Relaxed point defects in BaAg2SiSe4 (Ama2)

Each is one defect in a periodic cell, named by the atoms that it adds and removes. Nearby atoms may have rearranged, and its site needn't be the most stable one. Unless it was free, the lattice is the bulk crystal's, which may come from another functional.

One interstitial H atom (Ag12Ba6HSe24Si6, charge -1), loosely relaxed in r2SCAN+rVV10:
49
Lattice="0 11.1758 0 11.3971 0 0 0 5.5879 -10.0339" pbc="T T T"
Se 8.525 5.177 -8.497
Se 2.909 5.961 -8.512
Se 2.833 10.18 -8.5
Se 8.613 12.159 -8.507
Se 6.788 8.313 -8.075
Se 4.65 14.015 -8.079
Se 10.578 8.159 -8.043
Se 0.882 14.149 -8.042
Si 8.644 7.177 -7.35
Si 2.8 15.149 -7.346
Ag 2.067 8.014 -7.187
Ag 9.396 14.309 -7.185
Ag 6.583 4.318 -6.912
Ag 4.862 6.837 -6.927
Ba 0.02 11.154 -6.839
Ba 5.725 11.167 -6.803
H 5.67 5.542 -5.95
Se 2.849 11.581 -5.16
Se 2.787 4.387 -5.109
Se 8.644 6.774 -5.121
Se 8.585 10.732 -5.138
Se 10.33 2.697 -4.798
Se 1.102 8.457 -4.795
Se 4.722 8.539 -4.786
Se 6.703 13.784 -4.78
Si 2.89 9.619 -3.979
Si 8.542 12.711 -3.979
Ag 1.404 2.235 -3.947
Ag 4.238 2.248 -3.864
Ag 10.021 8.901 -3.917
Ag 7.18 8.908 -3.846
Ba 0.023 5.575 -3.529
Ba 5.732 5.577 -3.471
Se 2.846 6.004 -1.873
Se 8.585 1.148 -1.76
Se 8.607 5.128 -1.845
Se 2.873 10.012 -1.751
Se 1.024 2.903 -1.428
Se 4.68 2.929 -1.372
Se 6.76 8.223 -1.365
Se 10.429 8.246 -1.416
Si 2.832 4.066 -0.652
Si 8.614 7.084 -0.65
Ag 4.261 7.804 -0.558
Ag 7.192 3.313 -0.548
Ag 9.998 3.406 -0.402
Ag 1.463 7.73 -0.419
Ba 5.727 11.167 -0.193
Ba 0.03 11.163 -0.091

One interstitial H atom (Ag12Ba6HSe24Si6, atomic moments summing to 0.7 μB), relaxed in r2SCAN+rVV10:
49
Lattice="0 11.1758 0 11.3971 0 0 0 5.5879 -10.0339" pbc="T T T"
Se 8.589 5.173 -8.512
Se 2.839 5.975 -8.533
Se 2.888 10.18 -8.506
Se 8.531 12.177 -8.536
Se 6.569 8.165 -8.053
Se 10.368 8.277 -8.085
Se 1.054 14.057 -8.074
Se 4.83 14.153 -8.065
Si 8.493 7.168 -7.36
Si 2.925 15.172 -7.359
Ag 3.704 8.031 -7.211
Ag 7.669 14.301 -7.225
Ag 10.424 4.228 -6.861
Ag 0.987 6.909 -6.882
Ba 5.714 11.165 -6.876
Ba 0.014 11.16 -6.849
H 11.371 5.597 -6.18
Se 8.541 10.742 -5.16
Se 2.877 11.578 -5.17
Se 2.914 4.408 -5.122
Se 8.509 6.764 -5.131
Se 6.786 2.701 -4.817
Se 0.997 8.535 -4.759
Se 4.628 8.457 -4.806
Se 10.444 13.76 -4.785
Si 2.854 9.624 -3.977
Si 8.57 12.718 -3.988
Ag 1.512 2.243 -3.866
Ag 4.326 2.223 -3.932
Ag 7.104 8.924 -3.928
Ag 9.918 8.917 -3.872
Ba 0.013 5.567 -3.472
Ba 5.707 5.577 -3.527
Se 8.532 5.126 -1.867
Se 2.868 6.016 -1.876
Se 8.555 1.17 -1.772
Se 2.868 10.022 -1.757
Se 1.056 2.922 -1.384
Se 4.718 2.931 -1.427
Se 6.689 8.233 -1.441
Se 10.375 8.224 -1.406
Si 2.895 4.074 -0.665
Si 8.521 7.091 -0.685
Ag 9.961 3.34 -0.549
Ag 1.454 7.8 -0.538
Ag 7.156 3.429 -0.397
Ag 4.248 7.759 -0.443
Ba 0.007 11.161 -0.205
Ba 5.714 11.171 -0.139

One interstitial H atom (Ag32Ba16HSe64Si16, charge +1), relaxed in r2SCAN+rVV10:
129
Lattice="11.3971 -11.1758 0 -11.3971 -11.1758 0 0 -11.1758 -13.3785" pbc="T T T"
H 2.836 -27.571 -12.079
Se 2.851 -29.05 -11.876
Se -8.548 -21.924 -11.887
Se -2.857 -26.774 -11.775
Se -2.838 -22.75 -11.829
Se 8.542 -22.749 -11.83
Se 2.851 -21.998 -11.839
Se 2.85 -17.946 -11.781
Se -2.841 -15.597 -11.775
Se 1.017 -13.839 -11.457
Se -0.966 -30.888 -11.386
Se 1.029 -25.109 -11.429
Se 4.669 -25.114 -11.423
Se -6.719 -25.022 -11.449
Se -4.735 -19.72 -11.393
Se -1.042 -19.64 -11.408
Se 6.737 -19.647 -11.415
Si 2.85 -23.958 -10.656
Si 2.848 -12.735 -10.676
Ag -4.255 -24.563 -10.571
Ag -1.434 -24.584 -10.578
Si -2.857 -20.792 -10.642
Si 8.556 -20.791 -10.643
Ag 1.439 -20.154 -10.601
Ag 4.257 -20.147 -10.598
Ag -4.263 -13.405 -10.582
Ag -1.443 -13.387 -10.564
Ag -10.009 -20.509 -10.328
Ag -7.088 -20.504 -10.328
Ba 0.019 -16.752 -10.155
Ba 5.687 -16.757 -10.154
Ba -0.082 -27.958 -10.073
Ba -5.612 -16.787 -10.075
Se -2.803 -17.16 -8.466
Se 8.506 -17.16 -8.465
Se -8.546 -16.374 -8.541
Se 2.851 -16.359 -8.486
Se 2.849 -12.297 -8.467
Se 2.851 -23.536 -8.445
Se -2.853 -21.184 -8.425
Se -2.843 -10.007 -8.425
Se -1.029 -25.249 -8.081
Se 1.033 -19.466 -8.107
Se 4.662 -19.474 -8.1
Se -4.672 -14.08 -8.088
Se 6.716 -14.051 -8.084
Se -1.02 -14.045 -8.076
Se -6.696 -19.428 -8.043
Se 0.996 -8.244 -8.049
Si -8.547 -18.305 -7.308
Si 2.849 -18.333 -7.317
Si -2.836 -15.187 -7.301
Si 8.534 -15.186 -7.301
Ag 1.444 -25.728 -7.246
Ag -4.208 -18.984 -7.199
Ag -1.402 -18.994 -7.219
Ag 7.1 -18.992 -7.223
Ag -7.144 -14.545 -7.242
Ag 1.445 -14.526 -7.24
Ag 4.252 -14.521 -7.237
Ag -1.49 -7.81 -7.193
Ba 0.006 -22.353 -6.804
Ba 5.7 -22.358 -6.804
Ba -5.683 -22.347 -6.77
Ba -0.008 -11.167 -6.768
Se 2.851 -21.969 -5.156
Se 2.852 -10.763 -5.153
Se -2.836 -22.743 -5.135
Se -8.546 -17.899 -5.098
Se 2.851 -17.929 -5.1
Se -2.853 -15.579 -5.084
Se 8.552 -15.578 -5.084
Se -2.858 -11.567 -5.135
Se 1.023 -25.054 -4.751
Se -4.673 -19.658 -4.723
Se 6.717 -19.656 -4.731
Se -1.024 -19.646 -4.724
Se -6.724 -13.886 -4.744
Se 4.677 -13.858 -4.742
Se 1.018 -13.85 -4.749
Se -1.03 -8.474 -4.715
Si -2.844 -20.783 -3.952
Si -8.548 -12.753 -3.972
Si 2.849 -12.728 -3.976
Si -2.856 -9.608 -3.951
Ag 1.44 -20.135 -3.921
Ag 4.253 -20.129 -3.914
Ag -4.27 -13.383 -3.876
Ag -1.445 -13.382 -3.875
Ag 7.144 -13.38 -3.881
Ag 9.968 -13.385 -3.872
Ag 1.446 -8.939 -3.891
Ag 4.251 -8.934 -3.885
Ba 5.726 -16.75 -3.492
Ba -0.02 -16.744 -3.493
Ba -5.687 -16.766 -3.443
Ba -0.004 -5.585 -3.443
Se 2.851 -16.316 -1.878
Se -2.829 -17.175 -1.788
Se -8.547 -12.344 -1.754
Se 2.85 -12.324 -1.755
Se -2.865 -6 -1.788
Se 2.852 -5.204 -1.806
Se -2.85 -9.998 -1.733
Se 8.549 -9.997 -1.734
Se 1.001 -19.444 -1.422
Se -4.674 -14.092 -1.395
Se -1.03 -14.059 -1.39
Se 6.725 -14.067 -1.398
Se -6.704 -8.277 -1.411
Se 1.021 -8.286 -1.397
Se 4.675 -8.294 -1.389
Se -1.028 -2.909 -1.389
Si 2.848 -18.309 -0.811
Si -2.843 -15.21 -0.615
Ag -7.144 -14.545 -0.558
Ag 1.441 -14.498 -0.572
Ag 4.256 -14.493 -0.568
Si 2.849 -7.162 -0.62
Si -2.857 -4.034 -0.615
Ag 1.443 -3.376 -0.563
Ag -1.457 -18.988 -0.472
Ag -4.241 -7.81 -0.476
Ag -1.427 -7.796 -0.521
Ag 7.126 -7.794 -0.527
Ba -0.028 -22.366 -0.154
Ba -5.663 -11.195 -0.151
Ba -0.003 -11.168 -0.105
Ba 5.71 -11.173 -0.105
